Relaxed point defects in GaTe (P63/mmc)

Each is one defect in a periodic cell, named by the atoms that it adds and removes. Nearby atoms may have rearranged, and its site needn't be the most stable one. Unless it was free, the lattice is the bulk crystal's, which may come from another functional.

Sb in place of one Te atom (Ga28SbTe27, charge +1), relaxed in r2SCAN+rVV10:
56
Lattice="8.1359 7.0459 0 -2.034 10.5689 0 0 0 16.9851" pbc="T T T"
Te 0.02 4.709 1.846
Te 0.019 11.756 1.849
Te 4.083 4.707 1.879
Te 2.053 8.233 1.875
Te 6.121 8.231 1.85
Te 4.089 11.753 1.876
Te 6.123 15.277 1.881
Ga 0.005 2.366 3.112
Ga 2.025 5.885 3.134
Ga 6.105 5.898 3.132
Ga 0.008 9.423 3.133
Ga 4.082 9.403 3.134
Ga 2.03 12.926 3.133
Ga 6.116 12.926 3.133
Ga 0.015 2.357 5.546
Ga 2.043 5.88 5.569
Ga 6.12 5.886 5.567
Ga 0.016 9.406 5.567
Ga 4.086 9.396 5.569
Ga 2.042 12.927 5.567
Ga 6.116 12.925 5.567
Te 0.026 4.689 6.832
Te 4.097 4.708 6.82
Te 2.061 8.225 6.824
Te 6.146 8.231 6.834
Te 4.092 11.747 6.816
Te 0.014 11.756 6.829
Te 6.129 15.274 6.821
Sb -0.03 2.341 10.124
Te 6.049 5.847 10.183
Te 2.024 5.891 10.193
Te -0.018 9.364 10.175
Te 4.021 9.398 10.16
Te 2.024 12.894 10.166
Te 6.071 12.948 10.166
Ga -0.019 4.654 11.321
Ga 6.109 8.236 11.326
Ga -0.055 11.752 11.335
Ga 4.04 4.657 11.41
Ga 2.029 8.229 11.426
Ga 4.074 11.737 11.4
Ga 6.081 15.279 11.411
Ga -0.004 4.682 13.785
Ga 4.069 4.664 13.846
Ga 6.095 8.203 13.79
Ga 0.002 11.719 13.791
Ga 4.073 11.722 13.83
Ga 6.103 15.251 13.845
Ga 2.041 8.212 13.854
Te -0.015 2.336 15.036
Te 2.01 5.849 15.069
Te 6.082 5.869 15.076
Te -0.015 9.393 15.092
Te 4.067 9.381 15.092
Te 2.015 12.884 15.087
Te 6.093 12.9 15.08

Sb in place of one Te atom (Ga64SbTe63, charge -1), relaxed in r2SCAN+rVV10:
128
Lattice="16.2719 0 0 8.1359 14.0919 0 0 0 16.9851" pbc="T T T"
Te 2.03 1.176 1.781
Te 6.102 1.174 1.776
Te 10.171 1.174 1.776
Te 14.241 1.176 1.779
Te 4.068 4.697 1.771
Te 8.136 4.698 1.78
Te 12.206 4.697 1.772
Te 16.273 4.693 1.78
Te 6.102 8.22 1.779
Te 10.169 8.22 1.78
Te 14.238 8.219 1.776
Te 18.306 8.219 1.775
Te 8.135 11.743 1.772
Te 12.203 11.744 1.777
Te 16.271 11.743 1.781
Te 20.34 11.743 1.778
Ga 8.138 2.348 3.039
Ga 4.069 2.351 3.039
Ga 12.208 2.35 3.039
Ga 6.1 5.87 3.04
Ga 10.176 5.87 3.04
Ga 14.24 5.87 3.04
Ga 18.309 5.87 3.039
Ga 8.137 9.399 3.04
Ga 12.207 9.396 3.039
Ga 16.274 9.392 3.04
Ga 20.34 9.395 3.039
Ga 10.169 12.918 3.04
Ga 14.238 12.919 3.039
Ga 18.309 12.919 3.04
Ga 22.378 12.919 3.04
Ga 16.273 2.349 3.055
Ga 4.067 2.346 5.463
Ga 8.138 2.345 5.463
Ga 12.21 2.346 5.464
Ga 16.274 2.348 5.483
Ga 6.099 5.867 5.465
Ga 10.179 5.867 5.465
Ga 14.244 5.868 5.464
Ga 18.306 5.869 5.463
Ga 8.138 9.401 5.465
Ga 12.21 9.396 5.464
Ga 16.275 9.392 5.464
Ga 20.339 9.396 5.464
Ga 10.172 12.921 5.464
Ga 14.239 12.918 5.464
Ga 18.31 12.918 5.464
Ga 22.376 12.922 5.464
Te 2.041 1.171 6.734
Te 6.101 1.174 6.727
Te 10.17 1.174 6.727
Te 14.231 1.171 6.736
Te 4.064 4.695 6.729
Te 8.137 4.695 6.725
Te 12.208 4.694 6.73
Te 16.273 4.705 6.734
Te 6.101 8.22 6.724
Te 10.171 8.221 6.724
Te 14.239 8.219 6.727
Te 18.306 8.219 6.727
Te 8.135 11.748 6.73
Te 12.204 11.744 6.727
Te 16.272 11.743 6.725
Te 20.34 11.743 6.727
Sb 16.261 2.346 10.065
Te 4.07 2.347 10.276
Te 8.127 2.346 10.29
Te 12.183 2.343 10.28
Te 6.097 5.877 10.28
Te 10.16 5.873 10.283
Te 14.232 5.879 10.281
Te 18.302 5.881 10.28
Te 8.129 9.396 10.281
Te 12.197 9.397 10.289
Te 16.263 9.391 10.292
Te 20.33 9.394 10.288
Te 10.167 12.913 10.282
Te 14.229 12.919 10.295
Te 18.299 12.919 10.291
Te 22.35 12.914 10.279
Ga 1.909 1.246 11.459
Ga 6.076 1.188 11.543
Ga 10.169 1.187 11.546
Ga 14.34 1.243 11.461
Ga 16.267 4.562 11.46
Ga 4.049 4.691 11.525
Ga 8.124 4.699 11.54
Ga 12.208 4.69 11.526
Ga 6.093 8.222 11.54
Ga 10.158 8.222 11.54
Ga 14.222 8.201 11.543
Ga 18.3 8.203 11.544
Ga 12.173 11.75 11.542
Ga 16.263 11.742 11.548
Ga 20.344 11.747 11.544
Ga 8.119 11.761 11.526
Ga 2.02 1.178 13.887
Ga 14.226 1.177 13.889
Ga 16.262 4.692 13.888
Ga 6.084 1.179 13.967
Ga 10.165 1.183 13.969
Ga 4.051 4.69 13.952
Ga 8.126 4.696 13.965
Ga 12.201 4.694 13.953
Ga 6.088 8.219 13.966
Ga 10.162 8.225 13.965
Ga 14.226 8.212 13.966
Ga 18.302 8.21 13.967
Ga 12.183 11.746 13.965
Ga 16.262 11.744 13.976
Ga 20.339 11.747 13.968
Ga 8.123 11.753 13.952
Te 4.049 2.346 15.217
Te 8.126 2.349 15.229
Te 12.206 2.349 15.219
Te 16.261 2.347 15.205
Te 6.09 5.868 15.217
Te 10.166 5.873 15.215
Te 14.24 5.863 15.216
Te 18.29 5.861 15.215
Te 8.125 9.401 15.215
Te 12.199 9.397 15.229
Te 16.267 9.389 15.227
Te 20.332 9.398 15.232
Te 10.156 12.934 15.214
Te 14.223 12.919 15.23
Te 18.302 12.922 15.228
Te 22.37 12.932 15.217

Sb in place of one Te atom (Ga64SbTe63, atomic moments summing to 0.7 μB), relaxed in r2SCAN+rVV10:
128
Lattice="16.2719 0 0 8.1359 14.0919 0 0 0 16.9851" pbc="T T T"
Te 2.03 1.175 1.778
Te 6.101 1.174 1.776
Te 10.173 1.174 1.776
Te 14.242 1.175 1.776
Te 4.066 4.696 1.778
Te 8.136 4.697 1.776
Te 12.207 4.696 1.78
Te 16.273 4.691 1.774
Te 6.102 8.218 1.776
Te 10.17 8.219 1.776
Te 14.238 8.216 1.778
Te 18.306 8.216 1.777
Te 8.135 11.743 1.776
Te 12.202 11.742 1.775
Te 16.272 11.742 1.777
Te 20.343 11.743 1.776
Ga 4.069 2.346 3.037
Ga 8.139 2.348 3.036
Ga 12.212 2.346 3.039
Ga 16.274 2.348 3.047
Ga 6.104 5.87 3.037
Ga 10.174 5.871 3.037
Ga 14.246 5.867 3.04
Ga 18.305 5.867 3.039
Ga 8.139 9.394 3.037
Ga 12.207 9.393 3.037
Ga 16.275 9.392 3.037
Ga 20.343 9.393 3.036
Ga 10.172 12.917 3.038
Ga 14.239 12.916 3.036
Ga 18.31 12.917 3.036
Ga 22.378 12.919 3.039
Ga 4.066 2.345 5.467
Ga 8.137 2.346 5.464
Ga 12.212 2.345 5.469
Ga 16.274 2.347 5.48
Ga 6.102 5.868 5.465
Ga 10.175 5.87 5.464
Ga 14.246 5.867 5.47
Ga 18.304 5.866 5.47
Ga 8.139 9.396 5.465
Ga 12.208 9.394 5.464
Ga 16.275 9.391 5.464
Ga 20.341 9.393 5.464
Ga 10.172 12.919 5.468
Ga 14.24 12.915 5.464
Ga 18.309 12.916 5.463
Ga 22.378 12.922 5.469
Te 2.035 1.171 6.736
Te 6.101 1.172 6.724
Te 10.171 1.173 6.723
Te 14.238 1.173 6.741
Te 4.067 4.693 6.727
Te 8.137 4.695 6.722
Te 12.205 4.694 6.726
Te 16.273 4.694 6.742
Te 6.102 8.218 6.723
Te 10.17 8.219 6.724
Te 14.239 8.218 6.726
Te 18.306 8.217 6.725
Te 8.136 11.743 6.727
Te 12.204 11.742 6.725
Te 16.273 11.741 6.724
Te 20.34 11.742 6.724
Sb 16.245 2.343 10.09
Te 4.062 2.342 10.268
Te 8.113 2.346 10.278
Te 12.162 2.343 10.271
Te 6.084 5.876 10.273
Te 10.147 5.873 10.27
Te 14.212 5.885 10.273
Te 18.29 5.884 10.275
Te 8.114 9.392 10.271
Te 12.181 9.392 10.275
Te 16.249 9.391 10.279
Te 20.316 9.39 10.275
Te 10.16 12.905 10.272
Te 14.215 12.917 10.284
Te 18.282 12.917 10.284
Te 22.338 12.903 10.275
Ga 1.917 1.228 11.438
Ga 14.3 1.226 11.44
Ga 16.249 4.582 11.441
Ga 6.072 1.182 11.533
Ga 10.146 1.183 11.533
Ga 4.038 4.688 11.513
Ga 8.113 4.698 11.529
Ga 12.188 4.692 11.516
Ga 6.079 8.222 11.532
Ga 10.144 8.221 11.53
Ga 14.207 8.211 11.531
Ga 18.285 8.21 11.531
Ga 12.168 11.739 11.531
Ga 16.246 11.74 11.535
Ga 20.322 11.737 11.532
Ga 8.111 11.752 11.516
Ga 2.006 1.173 13.88
Ga 14.21 1.176 13.882
Ga 4.041 4.696 13.943
Ga 12.182 4.7 13.946
Ga 16.248 4.699 13.881
Ga 8.109 11.746 13.945
Ga 6.078 1.175 13.959
Ga 10.143 1.182 13.959
Ga 8.115 4.695 13.957
Ga 6.076 8.218 13.959
Ga 10.15 8.225 13.957
Ga 14.211 8.218 13.957
Ga 18.288 8.212 13.957
Ga 12.174 11.74 13.956
Ga 16.249 11.743 13.963
Ga 20.321 11.742 13.958
Te 4.033 2.343 15.193
Te 8.112 2.349 15.224
Te 12.192 2.346 15.196
Te 16.249 2.348 15.174
Te 6.08 5.865 15.21
Te 10.152 5.873 15.21
Te 14.227 5.863 15.198
Te 18.275 5.859 15.204
Te 8.115 9.396 15.21
Te 12.186 9.395 15.224
Te 16.256 9.388 15.216
Te 20.317 9.394 15.22
Te 10.144 12.93 15.197
Te 14.213 12.915 15.219
Te 18.289 12.92 15.216
Te 22.353 12.931 15.199

One Te vacancy (Ga36Te35), relaxed in HSE06+D3(BJ):
71
Lattice="-12.0745 0 0 6.0372 -10.4568 0 0 0 16.4247" pbc="T T T"
Te -4.01 -9.304 1.649
Te 0 -9.292 1.647
Te 4.01 -9.304 1.649
Te -6.037 -5.792 1.649
Te -2.02 -5.814 1.646
Te 2.02 -5.814 1.646
Te -8.052 -2.325 1.647
Te -4.022 -2.325 1.647
Te 0 -2.315 1.646
Ga -6.037 -8.133 2.876
Ga -2.01 -8.133 2.915
Ga 2.01 -8.133 2.915
Ga -8.05 -4.646 2.915
Ga -4.024 -4.646 2.915
Ga 0 -4.647 2.891
Ga -10.061 -1.163 2.915
Ga -6.037 -1.162 2.908
Ga -2.014 -1.163 2.915
Ga -6.037 -8.133 5.29
Ga -2.015 -8.133 5.335
Ga 2.015 -8.133 5.335
Ga -8.048 -4.65 5.335
Ga -4.026 -4.65 5.335
Ga 0 -4.647 5.31
Ga -10.063 -1.159 5.335
Ga -6.037 -1.162 5.333
Ga -2.011 -1.159 5.335
Te -4.043 -9.285 6.584
Te 0 -9.292 6.592
Te 4.043 -9.285 6.584
Te -6.037 -5.83 6.584
Te -2.008 -5.807 6.58
Te 2.008 -5.807 6.58
Te -8.052 -2.325 6.592
Te -4.022 -2.325 6.592
Te 0 -2.329 6.58
Te 0 -4.647 9.781
Te -6.037 -1.162 9.83
Te -2.141 -8.15 9.902
Te 2.141 -8.15 9.902
Te -7.971 -4.751 9.902
Te -4.104 -4.751 9.902
Te -10.112 -1.042 9.902
Te -1.962 -1.042 9.902
Ga 0 -9.296 11.079
Ga -4.414 -9.07 11.097
Ga 4.414 -9.07 11.097
Ga -6.037 -6.258 11.097
Ga -1.993 -5.798 11.074
Ga 1.993 -5.798 11.074
Ga -8.049 -2.323 11.079
Ga -4.025 -2.323 11.079
Ga 0 -2.346 11.074
Ga 0 -9.294 13.497
Ga -4.133 -9.233 13.539
Ga 4.133 -9.233 13.539
Ga -6.037 -5.934 13.539
Ga -1.981 -5.791 13.491
Ga 1.981 -5.791 13.491
Ga 0 -2.36 13.491
Ga -8.05 -2.324 13.497
Ga -4.024 -2.324 13.497
Te -2.031 -8.133 14.72
Te 2.031 -8.133 14.72
Te -8.041 -4.663 14.72
Te -4.034 -4.663 14.72
Te -10.071 -1.146 14.72
Te -2.003 -1.146 14.72
Te 0 -4.647 14.809
Te -6.037 -1.162 14.75
Te -6.037 -8.133 15.003

Zn in place of one Ga atom (Ga63Te64Zn, charge -1), relaxed in r2SCAN+rVV10:
128
Lattice="16.2719 0 0 8.1359 14.0919 0 0 0 16.9851" pbc="T T T"
Te 2.057 1.168 1.707
Te 14.227 1.168 1.709
Te 16.28 4.714 1.708
Te 6.11 1.181 1.784
Te 10.174 1.177 1.783
Te 4.061 4.69 1.795
Te 8.142 4.695 1.781
Te 12.224 4.691 1.795
Te 6.104 8.225 1.782
Te 10.177 8.223 1.782
Te 14.241 8.218 1.782
Te 18.315 8.219 1.785
Te 12.205 11.742 1.788
Te 16.274 11.743 1.777
Te 20.349 11.741 1.784
Te 8.139 11.761 1.793
Zn 16.277 2.349 2.939
Ga 4.03 2.316 3.025
Ga 8.146 2.341 3.038
Ga 12.255 2.317 3.025
Ga 14.3 5.85 3.024
Ga 6.1 5.868 3.034
Ga 10.188 5.868 3.034
Ga 18.261 5.85 3.025
Ga 8.142 9.411 3.035
Ga 12.222 9.4 3.037
Ga 16.279 9.392 3.034
Ga 20.337 9.401 3.038
Ga 14.241 12.922 3.034
Ga 18.314 12.919 3.033
Ga 10.18 12.979 3.024
Ga 22.373 12.977 3.026
Ga 16.278 2.349 5.326
Ga 4.046 2.333 5.455
Ga 8.145 2.35 5.461
Ga 12.237 2.333 5.455
Ga 6.106 5.871 5.457
Ga 10.185 5.869 5.459
Ga 14.273 5.857 5.454
Ga 18.283 5.856 5.455
Ga 8.141 9.406 5.459
Ga 12.211 9.398 5.459
Ga 16.28 9.389 5.46
Ga 20.344 9.397 5.461
Ga 14.238 12.92 5.46
Ga 18.315 12.921 5.459
Ga 10.177 12.951 5.454
Ga 22.375 12.951 5.455
Te 2.036 1.177 6.745
Te 6.106 1.179 6.712
Te 10.175 1.179 6.716
Te 14.242 1.177 6.746
Te 4.07 4.698 6.706
Te 8.142 4.702 6.72
Te 12.214 4.695 6.709
Te 16.276 4.695 6.746
Te 6.108 8.221 6.719
Te 10.171 8.221 6.717
Te 14.238 8.218 6.713
Te 18.314 8.217 6.716
Te 12.203 11.744 6.717
Te 16.275 11.744 6.713
Te 20.345 11.743 6.717
Te 8.138 11.753 6.708
Te 4.07 2.349 10.262
Te 8.138 2.348 10.262
Te 12.205 2.349 10.261
Te 16.273 2.347 10.268
Te 6.104 5.871 10.26
Te 10.172 5.871 10.26
Te 14.239 5.87 10.261
Te 18.309 5.87 10.26
Te 8.138 9.394 10.26
Te 12.206 9.394 10.262
Te 16.274 9.394 10.262
Te 20.342 9.393 10.262
Te 10.171 12.916 10.261
Te 14.24 12.916 10.262
Te 18.307 12.917 10.261
Te 22.376 12.916 10.261
Ga 2.035 1.173 11.528
Ga 6.101 1.174 11.526
Ga 10.171 1.174 11.525
Ga 14.236 1.173 11.528
Ga 4.069 4.697 11.525
Ga 8.136 4.698 11.524
Ga 12.204 4.696 11.525
Ga 16.272 4.698 11.528
Ga 6.103 8.219 11.524
Ga 10.169 8.219 11.524
Ga 14.238 8.218 11.525
Ga 18.306 8.218 11.525
Ga 8.136 11.743 11.525
Ga 12.202 11.743 11.525
Ga 16.272 11.743 11.526
Ga 20.341 11.743 11.525
Ga 4.067 4.695 13.949
Ga 8.136 4.696 13.95
Ga 12.205 4.695 13.949
Ga 6.102 8.219 13.95
Ga 10.17 8.219 13.95
Ga 8.135 11.743 13.949
Ga 2.032 1.174 13.954
Ga 6.1 1.175 13.951
Ga 10.171 1.175 13.95
Ga 14.239 1.174 13.954
Ga 16.272 4.694 13.954
Ga 14.237 8.216 13.95
Ga 18.306 8.216 13.95
Ga 12.201 11.743 13.95
Ga 16.272 11.742 13.951
Ga 20.341 11.743 13.95
Te 8.137 2.348 15.214
Te 12.204 2.35 15.215
Te 16.272 2.348 15.22
Te 4.069 2.35 15.215
Te 6.103 5.871 15.213
Te 10.171 5.872 15.214
Te 14.238 5.871 15.215
Te 18.309 5.871 15.215
Te 8.137 9.394 15.213
Te 12.205 9.394 15.214
Te 16.273 9.393 15.214
Te 20.341 9.394 15.213
Te 10.17 12.916 15.215
Te 14.238 12.918 15.214
Te 18.308 12.918 15.214
Te 22.375 12.916 15.215

Zn in place of one Ga atom (Ga63Te64Zn, atomic moments summing to 0.7 μB), relaxed in r2SCAN+rVV10:
128
Lattice="16.2719 0 0 8.1359 14.0919 0 0 0 16.9851" pbc="T T T"
Te 2.07 1.162 1.743
Te 14.224 1.162 1.738
Te 16.284 4.724 1.742
Te 6.122 1.178 1.779
Te 10.178 1.176 1.778
Te 4.071 4.693 1.79
Te 8.148 4.697 1.776
Te 12.225 4.696 1.784
Te 6.113 8.224 1.778
Te 10.182 8.22 1.778
Te 14.243 8.221 1.777
Te 18.322 8.227 1.778
Te 12.215 11.737 1.781
Te 16.28 11.742 1.778
Te 20.347 11.738 1.773
Te 8.144 11.756 1.786
Zn 16.282 2.348 2.919
Ga 4.06 2.325 3.023
Ga 8.154 2.345 3.034
Ga 12.243 2.328 3.022
Ga 6.112 5.87 3.03
Ga 10.191 5.868 3.031
Ga 14.285 5.86 3.024
Ga 18.287 5.866 3.022
Ga 8.15 9.404 3.031
Ga 12.224 9.396 3.035
Ga 16.284 9.389 3.032
Ga 20.349 9.401 3.034
Ga 14.247 12.92 3.033
Ga 18.32 12.919 3.031
Ga 10.188 12.951 3.023
Ga 22.374 12.951 3.021
Ga 16.285 2.352 5.327
Ga 4.063 2.334 5.458
Ga 8.151 2.349 5.461
Ga 12.236 2.329 5.457
Ga 6.118 5.873 5.458
Ga 10.183 5.873 5.459
Ga 14.276 5.864 5.458
Ga 18.295 5.865 5.457
Ga 8.145 9.396 5.458
Ga 12.216 9.393 5.461
Ga 16.286 9.39 5.461
Ga 20.351 9.397 5.461
Ga 10.181 12.941 5.457
Ga 14.247 12.916 5.463
Ga 18.321 12.921 5.461
Ga 22.379 12.949 5.456
Te 2.032 1.182 6.726
Te 6.112 1.178 6.714
Te 10.18 1.179 6.718
Te 14.264 1.186 6.731
Te 4.077 4.698 6.7
Te 8.148 4.699 6.723
Te 12.22 4.691 6.698
Te 16.283 4.682 6.73
Te 6.112 8.22 6.722
Te 10.176 8.221 6.721
Te 14.246 8.218 6.715
Te 18.321 8.218 6.717
Te 8.139 11.748 6.703
Te 12.206 11.742 6.715
Te 16.284 11.742 6.716
Te 20.354 11.745 6.714
Te 4.066 2.348 10.264
Te 8.138 2.348 10.267
Te 12.209 2.349 10.263
Te 16.272 2.349 10.262
Te 6.102 5.871 10.265
Te 10.173 5.871 10.266
Te 14.241 5.869 10.263
Te 18.305 5.869 10.262
Te 8.138 9.396 10.263
Te 12.206 9.394 10.264
Te 16.274 9.394 10.264
Te 20.341 9.395 10.265
Te 10.17 12.92 10.262
Te 14.24 12.917 10.265
Te 18.308 12.918 10.264
Te 22.377 12.921 10.262
Ga 2.03 1.175 11.526
Ga 6.1 1.174 11.524
Ga 10.174 1.175 11.524
Ga 14.239 1.175 11.525
Ga 4.065 4.696 11.524
Ga 8.136 4.698 11.525
Ga 12.207 4.696 11.525
Ga 16.272 4.694 11.525
Ga 6.103 8.22 11.524
Ga 10.17 8.22 11.525
Ga 14.238 8.217 11.524
Ga 18.305 8.217 11.524
Ga 8.136 11.745 11.523
Ga 12.202 11.743 11.524
Ga 16.272 11.742 11.525
Ga 20.342 11.745 11.523
Ga 2.03 1.174 13.956
Ga 6.097 1.177 13.952
Ga 10.173 1.177 13.952
Ga 14.239 1.175 13.955
Ga 4.065 4.696 13.953
Ga 8.135 4.699 13.953
Ga 12.205 4.696 13.953
Ga 16.271 4.694 13.955
Ga 6.102 8.22 13.952
Ga 10.168 8.22 13.952
Ga 14.236 8.215 13.952
Ga 18.306 8.216 13.952
Ga 8.134 11.745 13.951
Ga 12.198 11.743 13.951
Ga 16.271 11.743 13.952
Ga 20.344 11.744 13.951
Te 4.066 2.35 15.215
Te 8.137 2.349 15.211
Te 12.207 2.349 15.215
Te 16.272 2.348 15.219
Te 6.101 5.871 15.213
Te 10.172 5.872 15.214
Te 14.239 5.869 15.216
Te 18.306 5.869 15.215
Te 8.136 9.396 15.212
Te 12.205 9.394 15.212
Te 16.273 9.392 15.21
Te 20.342 9.394 15.211
Te 10.168 12.917 15.215
Te 14.237 12.918 15.21
Te 18.31 12.918 15.21
Te 22.376 12.917 15.215

One Te vacancy (Ga36Te35), relaxed in r2SCAN+rVV10:
71
Lattice="-12.204 0 0 6.102 -10.569 0 0 0 16.9856" pbc="T T T"
Te -4.059 -9.4 1.784
Te 0 -9.392 1.781
Te 4.059 -9.4 1.784
Te -6.102 -5.861 1.784
Te -2.037 -5.873 1.785
Te 2.037 -5.873 1.785
Te -8.138 -2.35 1.781
Te -4.066 -2.35 1.781
Te 0 -2.346 1.785
Ga -6.102 -8.22 3.024
Ga -2.033 -8.221 3.048
Ga 2.033 -8.221 3.048
Ga -8.136 -4.696 3.048
Ga -4.068 -4.696 3.048
Ga 0 -4.697 3.04
Ga -10.169 -1.175 3.048
Ga -6.102 -1.174 3.041
Ga -2.035 -1.175 3.048
Ga -6.102 -8.22 5.448
Ga -2.035 -8.22 5.476
Ga 2.035 -8.22 5.476
Ga -8.136 -4.698 5.476
Ga -4.068 -4.698 5.476
Ga 0 -4.697 5.468
Ga -10.171 -1.174 5.476
Ga -6.102 -1.174 5.474
Ga -2.033 -1.174 5.476
Te -4.078 -9.389 6.727
Te 0 -9.394 6.735
Te 4.078 -9.389 6.727
Te -6.102 -5.884 6.727
Te -2.033 -5.871 6.73
Te 2.033 -5.871 6.73
Te 0 -2.35 6.73
Te -8.137 -2.349 6.735
Te -4.067 -2.349 6.735
Te 0 -4.697 10.202
Te -6.102 -1.174 10.244
Te -2.155 -8.235 10.308
Te 2.155 -8.235 10.308
Te -8.063 -4.795 10.308
Te -4.141 -4.795 10.308
Te -10.218 -1.062 10.308
Te -1.986 -1.062 10.308
Ga 0 -9.393 11.49
Ga -4.422 -9.19 11.525
Ga 4.422 -9.19 11.525
Ga -6.102 -6.281 11.525
Ga -2.021 -5.864 11.486
Ga 2.021 -5.864 11.486
Ga 0 -2.363 11.486
Ga -8.138 -2.35 11.49
Ga -4.066 -2.35 11.49
Ga 0 -9.392 13.919
Ga -2.006 -5.856 13.913
Ga 2.006 -5.856 13.913
Ga -8.138 -2.35 13.919
Ga -4.066 -2.35 13.919
Ga 0 -2.381 13.913
Ga -4.164 -9.339 13.974
Ga 4.164 -9.339 13.974
Ga -6.102 -5.982 13.974
Te -2.046 -8.218 15.153
Te 2.046 -8.218 15.153
Te -8.132 -4.709 15.153
Te -4.072 -4.709 15.153
Te 0 -4.697 15.226
Te -10.178 -1.165 15.153
Te -6.102 -1.174 15.169
Te -2.026 -1.165 15.153
Te -6.102 -8.22 15.421
